Relaxed structures: Pd(111) on PbWO4(001) (scheelite structure)

The metal film is strained to fit the substrate, and the learned potential PET-MAD placed it. DFT then relaxed the substrate's upper half and the film's two nearest planes, with the rest of the film rigid.

The interface (48 O, 12 Pb, 56 Pd and 12 W atoms), relaxed in r2SCAN+rVV10:
128
Lattice="5.4524 0 0 0 16.3571 0 0 0 30.6878" pbc="T T F"
O 4.527 1.806 5.535
O 0.745 4.11 5.5
O 4.527 7.258 5.535
O 0.745 9.562 5.5
O 4.527 12.71 5.535
O 0.745 15.014 5.5
Pb 2.811 0.134 6.462
W 0.048 2.879 6.525
Pb 2.811 5.586 6.462
W 0.048 8.331 6.525
Pb 2.811 11.039 6.462
W 0.048 13.783 6.525
O 1.441 1.945 7.264
O 1.441 7.397 7.264
O 1.441 12.85 7.264
O 4.336 3.741 7.633
O 4.336 9.194 7.633
O 4.336 14.646 7.633
O 4.264 0.895 8.341
O 4.264 6.348 8.341
O 4.264 11.8 8.341
O 1.381 4.74 8.387
O 1.381 10.192 8.387
O 1.381 15.645 8.387
W 0.021 5.449 9.331
W 0.021 10.901 9.331
W 0.021 16.353 9.331
Pb 2.777 2.765 9.351
Pb 2.777 8.217 9.351
Pb 2.777 13.67 9.351
O 0.785 1.264 10.331
O 4.668 4.189 10.332
O 0.785 6.716 10.331
O 4.668 9.641 10.332
O 0.785 12.168 10.331
O 4.668 15.094 10.332
O 3.563 1.17 11.361
O 1.905 9.755 11.38
O 3.544 12.109 11.389
O 1.928 15.178 11.41
O 1.978 4.205 11.46
O 3.491 6.712 11.463
Pb 0.02 2.691 12.345
Pb 0.01 8.214 12.346
Pb 0.019 13.639 12.342
W 2.746 0.012 12.444
W 2.755 10.913 12.438
W 2.742 5.453 12.474
O 4.052 10.05 13.345
O 1.461 0.872 13.381
O 3.895 15.374 13.427
O 4 4.641 13.468
O 1.481 6.241 13.483
O 1.631 11.901 13.459
O 3.939 1.709 14.015
O 1.545 9.168 14.041
O 4.134 12.716 14.286
O 1.362 14.52 14.295
O 4.059 7.384 14.443
O 1.391 3.481 14.465
W 2.731 13.586 15.048
W 2.743 2.478 15.117
W 2.709 8.352 15.137
Pb 0.014 5.416 15.453
Pb 5.435 11.012 15.588
Pb 0.04 16.19 15.577
O 2.113 1.159 16.147
O 3.732 3.525 16.159
O 1.714 7.292 16.167
O 3.371 9.661 16.157
O 1.973 12.425 16.162
O 3.5 14.744 16.157
Pd 2.345 0.748 18.313
Pd 5.074 0.746 18.318
Pd 3.942 3.109 18.335
Pd 0.032 5.411 18.332
Pd 2.758 5.413 18.343
Pd 1.58 7.717 18.345
Pd 0.43 10.07 18.309
Pd 3.161 10.072 18.324
Pd 1.975 12.424 18.337
Pd 4.713 12.408 18.273
Pd 0.785 14.765 18.261
Pd 3.53 14.753 18.331
Pd 1.199 3.088 18.359
Pd 4.32 7.736 18.353
Pd 0.914 1.513 20.627
Pd 3.639 1.513 20.59
Pd 5.199 3.843 20.631
Pd 2.478 3.853 20.631
Pd 1.315 6.185 20.637
Pd 4.043 6.186 20.621
Pd 0.152 8.528 20.618
Pd 2.868 8.521 20.617
Pd 1.721 10.868 20.607
Pd 4.439 10.864 20.606
Pd 0.537 13.205 20.602
Pd 3.264 13.198 20.601
Pd 2.093 15.542 20.591
Pd 4.818 15.531 20.612
Pd 2.238 2.29 22.883
Pd 4.964 2.29 22.883
Pd 1.069 4.627 22.883
Pd 3.796 4.627 22.883
Pd 2.627 6.964 22.883
Pd 5.353 6.964 22.883
Pd 1.459 9.3 22.883
Pd 4.185 9.3 22.883
Pd 0.291 11.637 22.883
Pd 3.017 11.637 22.883
Pd 1.848 13.974 22.883
Pd 4.574 13.974 22.883
Pd 0.68 16.311 22.883
Pd 3.406 16.311 22.883
Pd 2.108 0.733 25.13
Pd 4.834 0.733 25.13
Pd 0.94 3.069 25.13
Pd 3.666 3.069 25.13
Pd 2.497 5.406 25.13
Pd 5.224 5.406 25.13
Pd 1.329 7.743 25.13
Pd 4.055 7.743 25.13
Pd 0.161 10.079 25.13
Pd 2.887 10.079 25.13
Pd 1.719 12.416 25.13
Pd 4.445 12.416 25.13
Pd 0.55 14.753 25.13
Pd 3.276 14.753 25.13

The substrate's slab alone (48 O, 12 Pb and 12 W atoms), relaxed in r2SCAN+rVV10:
72
Lattice="5.4524 0 0 0 16.3571 0 0 0 30.6878" pbc="T T F"
O 4.527 1.806 5.535
O 0.745 4.11 5.5
O 4.527 7.258 5.535
O 0.745 9.562 5.5
O 4.527 12.71 5.535
O 0.745 15.014 5.5
Pb 2.811 0.134 6.462
W 0.048 2.879 6.525
Pb 2.811 5.586 6.462
W 0.048 8.331 6.525
Pb 2.811 11.039 6.462
W 0.048 13.783 6.525
O 1.441 1.945 7.264
O 1.441 7.397 7.264
O 1.441 12.85 7.264
O 4.336 3.741 7.633
O 4.336 9.194 7.633
O 4.336 14.646 7.633
O 4.264 0.895 8.341
O 4.264 6.348 8.341
O 4.264 11.8 8.341
O 1.381 4.74 8.387
O 1.381 10.192 8.387
O 1.381 15.645 8.387
W 0.021 5.449 9.331
W 0.021 10.901 9.331
W 0.021 16.353 9.331
Pb 2.777 2.765 9.351
Pb 2.777 8.217 9.351
Pb 2.777 13.67 9.351
O 0.785 1.264 10.331
O 4.668 4.189 10.332
O 0.785 6.716 10.331
O 4.668 9.641 10.332
O 0.785 12.168 10.331
O 4.668 15.094 10.332
O 3.494 1.225 11.406
O 1.977 4.245 11.425
O 3.493 6.68 11.41
O 1.975 9.701 11.421
O 3.494 12.13 11.408
O 1.977 15.154 11.427
Pb 0.005 2.729 12.355
Pb 0.009 8.184 12.355
Pb 0.008 13.636 12.358
W 2.74 0.017 12.463
W 2.739 5.466 12.46
W 2.739 10.918 12.459
O 1.42 0.843 13.392
O 4.034 4.607 13.391
O 1.426 6.292 13.393
O 4.04 10.061 13.384
O 1.434 11.755 13.393
O 4.034 15.508 13.389
O 3.978 1.771 14.194
O 3.988 7.231 14.212
O 3.997 12.679 14.218
O 1.435 3.653 14.279
O 1.45 9.115 14.253
O 1.441 14.563 14.27
W 2.728 2.701 15.16
W 2.728 8.165 15.162
W 2.731 13.61 15.162
Pb 0.009 16.338 15.25
Pb 0.005 5.435 15.255
Pb 0 10.896 15.255
O 1.905 1.561 16.196
O 3.608 3.807 16.186
O 1.89 7.034 16.196
O 3.597 9.281 16.189
O 1.9 12.477 16.201
O 3.6 14.723 16.189

The substrate's slab alone (48 O, 12 Pb and 12 W atoms), relaxed in r2SCAN+rVV10:
72
Lattice="5.4524 0 0 0 16.3571 0 0 0 30.6878" pbc="T T F"
O 4.527 1.806 5.535
O 0.745 4.11 5.5
O 4.527 7.258 5.535
O 0.745 9.562 5.5
O 4.527 12.71 5.535
O 0.745 15.014 5.5
Pb 2.811 0.134 6.462
W 0.048 2.879 6.525
Pb 2.811 5.586 6.462
W 0.048 8.331 6.525
Pb 2.811 11.039 6.462
W 0.048 13.783 6.525
O 1.441 1.945 7.264
O 1.441 7.397 7.264
O 1.441 12.85 7.264
O 4.336 3.741 7.633
O 4.336 9.194 7.633
O 4.336 14.646 7.633
O 4.264 0.895 8.341
O 4.264 6.348 8.341
O 4.264 11.8 8.341
O 1.381 4.74 8.387
O 1.381 10.192 8.387
O 1.381 15.645 8.387
W 0.021 5.449 9.331
W 0.021 10.901 9.331
W 0.021 16.353 9.331
Pb 2.777 2.765 9.351
Pb 2.777 8.217 9.351
Pb 2.777 13.67 9.351
O 0.785 1.264 10.331
O 4.668 4.189 10.332
O 0.785 6.716 10.331
O 4.668 9.641 10.332
O 0.785 12.168 10.331
O 4.668 15.094 10.332
O 3.474 1.213 11.445
O 1.965 4.238 11.387
O 3.474 6.665 11.445
O 1.965 9.691 11.387
O 3.474 12.118 11.445
O 1.965 15.143 11.387
Pb 0.038 2.748 12.35
Pb 0.038 8.201 12.35
Pb 0.038 13.653 12.35
W 2.726 5.43 12.467
W 2.726 10.882 12.467
W 2.726 16.335 12.467
O 1.477 0.898 13.409
O 4.097 4.669 13.376
O 1.477 6.35 13.409
O 4.096 10.121 13.376
O 1.477 11.802 13.409
O 4.097 15.573 13.376
O 1.581 3.751 14.092
O 1.581 9.203 14.092
O 1.581 14.656 14.092
O 4.117 1.883 14.386
O 4.117 7.336 14.386
O 4.117 12.788 14.386
W 2.762 2.846 15.162
W 2.762 8.299 15.162
W 2.762 13.751 15.162
Pb 0.061 0.099 15.258
Pb 0.061 5.552 15.258
Pb 0.061 11.004 15.258
O 1.806 1.781 16.169
O 3.501 4.034 16.206
O 1.806 7.233 16.169
O 3.501 9.486 16.206
O 1.806 12.686 16.169
O 3.501 14.939 16.206

The strained film alone (56 Pd atoms), relaxed in r2SCAN+rVV10:
56
Lattice="5.4524 0 0 0 16.3571 0 0 0 30.6878" pbc="T T F"
Pd 0.671 0.818 18.239
Pd 3.398 0.818 18.239
Pd 2.229 3.155 18.239
Pd 4.955 3.155 18.239
Pd 1.061 5.492 18.239
Pd 3.787 5.492 18.239
Pd 2.619 7.828 18.239
Pd 5.345 7.828 18.239
Pd 1.45 10.165 18.239
Pd 4.177 10.165 18.239
Pd 0.282 12.502 18.239
Pd 3.008 12.502 18.239
Pd 1.84 14.838 18.239
Pd 4.566 14.838 18.239
Pd 1.964 1.594 20.537
Pd 4.69 1.594 20.537
Pd 0.795 3.931 20.537
Pd 3.521 3.931 20.537
Pd 2.353 6.267 20.537
Pd 5.079 6.267 20.537
Pd 1.185 8.604 20.537
Pd 3.911 8.604 20.537
Pd 0.016 10.941 20.537
Pd 2.743 10.941 20.537
Pd 1.574 13.278 20.537
Pd 4.3 13.278 20.537
Pd 0.406 15.614 20.537
Pd 3.132 15.614 20.537
Pd 1.722 0.045 22.81
Pd 4.448 0.045 22.81
Pd 0.554 2.381 22.81
Pd 3.28 2.381 22.81
Pd 2.112 4.718 22.81
Pd 4.838 4.718 22.81
Pd 0.943 7.055 22.81
Pd 3.669 7.055 22.81
Pd 2.501 9.392 22.81
Pd 5.227 9.392 22.81
Pd 1.333 11.728 22.81
Pd 4.059 11.728 22.81
Pd 0.164 14.065 22.81
Pd 2.891 14.065 22.81
Pd 0.424 0.824 25.056
Pd 3.15 0.824 25.056
Pd 1.982 3.16 25.056
Pd 4.708 3.16 25.056
Pd 0.813 5.497 25.056
Pd 3.54 5.497 25.056
Pd 2.371 7.834 25.056
Pd 5.097 7.834 25.056
Pd 1.203 10.171 25.056
Pd 3.929 10.171 25.056
Pd 0.034 12.507 25.056
Pd 2.761 12.507 25.056
Pd 1.592 14.844 25.056
Pd 4.318 14.844 25.056
